Relaxed structures from a DFT study of an interstitial O2 molecule in amorphous InGaZnO4 of low density (4.75 g/cm³)

They can include metastable forms and reference structures, such as a clean host or a free molecule. Learned potentials proposed many of the starting structures, and made any amorphous part.

A periodic cell (Ga24In24O98Zn24, charge -2), relaxed in HSE06:
170
Lattice="13.8357 0 0 0 13.8357 0 0 0 13.8357" pbc="T T T"
O 8.587 0.208 0.059
O 8.607 8.652 0.121
O 5.303 11.501 0.227
O 6.972 5.215 0.326
O 13.311 10.238 0.299
In 2.9 7.327 0.448
O 11.762 7.972 0.622
Zn 1.406 10.572 0.603
O 3.058 9.512 0.667
O 0.89 7.46 0.822
O 10.196 11.435 0.764
Ga 8.662 10.381 0.921
Zn 8.725 4.639 0.964
O 9.773 6.19 1.309
In 11.496 9.928 1.29
O 8.827 2.856 1.627
Zn 5.806 5.597 1.72
Zn 8.081 13.35 1.747
O 13.279 5.414 1.804
O 4.157 6.703 1.916
Zn 8.536 7.635 1.941
Zn 11.583 6.329 2.016
O 7.564 11.391 1.98
Ga 5.766 11.804 1.975
O 6.096 13.587 2.246
O 9.588 9.315 2.451
Zn 0.663 6.678 2.646
O 1.261 10.832 2.587
O 7.06 6.773 2.741
O 4.764 4.364 3.07
O 12.095 10.422 3.22
O 4.597 11.197 3.206
O 8.811 0.421 3.305
Ga 8.497 2.279 3.277
Ga 2.817 10.975 3.543
O 6.692 2.309 3.625
Ga 3.856 5.893 3.557
Ga 13.804 9.978 3.576
Ga 6.005 0.617 3.821
O 0.186 8.163 3.824
O 11.241 6.752 3.893
O 2.126 6.21 4.104
In 10.308 10.079 4.279
O 4.429 1.34 4.382
Ga 5.11 3.155 4.426
O 3.12 9.384 4.434
Ga 6.623 6.987 4.486
O 9.236 3.085 4.81
O 6.464 8.772 4.802
O 2.383 12.303 4.786
Zn 9.717 6.924 4.926
Zn 4.917 9.906 4.858
O 8.876 11.505 4.933
Ga 8.654 13.325 4.875
O 4.952 6.376 5.001
Zn 12.68 7.158 4.993
Zn 3.265 0.121 5.309
O 8.088 6.032 5.265
O 6.872 13.647 5.306
In 1.747 8.259 5.442
O 0.378 10.207 5.418
O 12.597 2.257 5.505
O 9.31 8.754 5.582
O 13.402 13.129 5.619
O 1.703 1.266 5.722
O 3.633 3.734 5.654
Ga 8.112 4.239 5.737
O 10.06 0.191 5.83
Zn 10.641 2.091 5.811
O 6.328 3.838 5.816
Zn 1.838 5.337 5.839
In 7.625 10.056 5.87
Ga 0.977 11.919 5.876
O 11.321 10.681 6.068
Ga 13.776 1.04 6.171
O 0.387 6.754 6.198
O 5.857 11.072 6.178
In 11.461 12.652 6.302
Ga 2.489 2.644 6.611
O 11.727 7.991 6.594
Zn 13.005 3.674 6.741
In 4.986 5.103 6.809
Zn 12.789 9.687 6.8
Ga 5.968 12.815 6.762
O 4.307 13.535 6.936
O 1.111 3.896 7.007
O 11.763 5.082 7.057
O 2.625 8.817 7.264
O 3.053 5.767 7.411
O 8.736 4.19 7.507
O 10.896 2.501 7.74
In 10.024 8.781 7.659
O 1.157 11.752 7.669
O 5.651 6.878 7.84
In 12.86 6.755 7.874
O 7.936 9.612 7.924
O 13.633 1.186 8.04
O 3.084 1.95 8.182
Ga 10.535 4.243 8.168
O 11.918 13.046 8.227
O 6.868 12.958 8.347
O 9.018 7.122 8.401
In 3.739 7.55 8.394
O 13.626 8.972 8.399
Zn 1.539 9.95 8.434
O 5.376 3.864 8.594
Zn 11.624 1.127 8.761
In 7.387 3.618 8.937
In 1.794 4.973 8.932
In 7.099 7.866 8.902
In 0.251 13.188 8.906
In 3.696 13.702 8.882
O 11.022 10.031 9.033
Zn 7.627 11.221 8.95
O 13.699 5.405 9.24
O 3.813 11.566 9.286
Ga 4.074 2.853 9.418
O 9.146 12.291 9.389
O 11.733 7.379 9.594
O 7.503 1.703 9.652
Ga 12.411 9.104 9.838
Ga 8.154 13.772 9.753
O 10.728 4.751 9.903
O 2.499 6.752 9.9
O 4.96 8.514 9.935
In 11.133 12.019 9.883
O 1.998 13.443 10.038
Ga 4.853 10.377 10.146
O 13.337 11.836 10.25
O 4.663 1.314 10.26
O 2.905 3.928 10.33
In 9.386 6.386 10.315
O 1.9 9.612 10.349
O 7.756 4.985 10.395
O 10.968 0.365 10.472
O 6.606 10.691 10.525
In 12.502 5.915 10.886
O 7.817 7.819 10.856
In 2.291 11.61 11
O 9.653 0.437 11.099
Ga 6.292 1.424 11.105
Ga 1.756 7.927 11.107
O 6.943 13.554 11.286
Ga 4.977 7.601 11.645
O 12.804 9.331 11.569
O 5.141 5.795 11.749
Zn 3.311 5.098 11.82
O 4.203 10.987 11.826
O 0.31 7.031 11.924
O 10.552 6.396 12.024
O 11.187 11.791 11.96
In 6.944 4.621 12.249
O 3.227 7.897 12.281
Zn 7.646 9.111 12.263
In 13.16 11.268 12.26
In 6.334 11.89 12.27
O 6.599 2.559 12.452
Zn 10.758 4.401 12.513
O 12.661 4.614 12.517
O 5.715 8.815 12.826
O 1.307 11.678 12.797
In 9.632 12.666 12.847
O 9.078 3.799 12.918
O 8.119 11.065 12.906
Zn 13.304 8.35 13.278
O 2.338 5.334 13.42
Ga 4.387 9.998 13.413
Zn 8.393 2.093 13.609
Zn 10.117 7.4 13.563
In 0.3 5.514 13.719
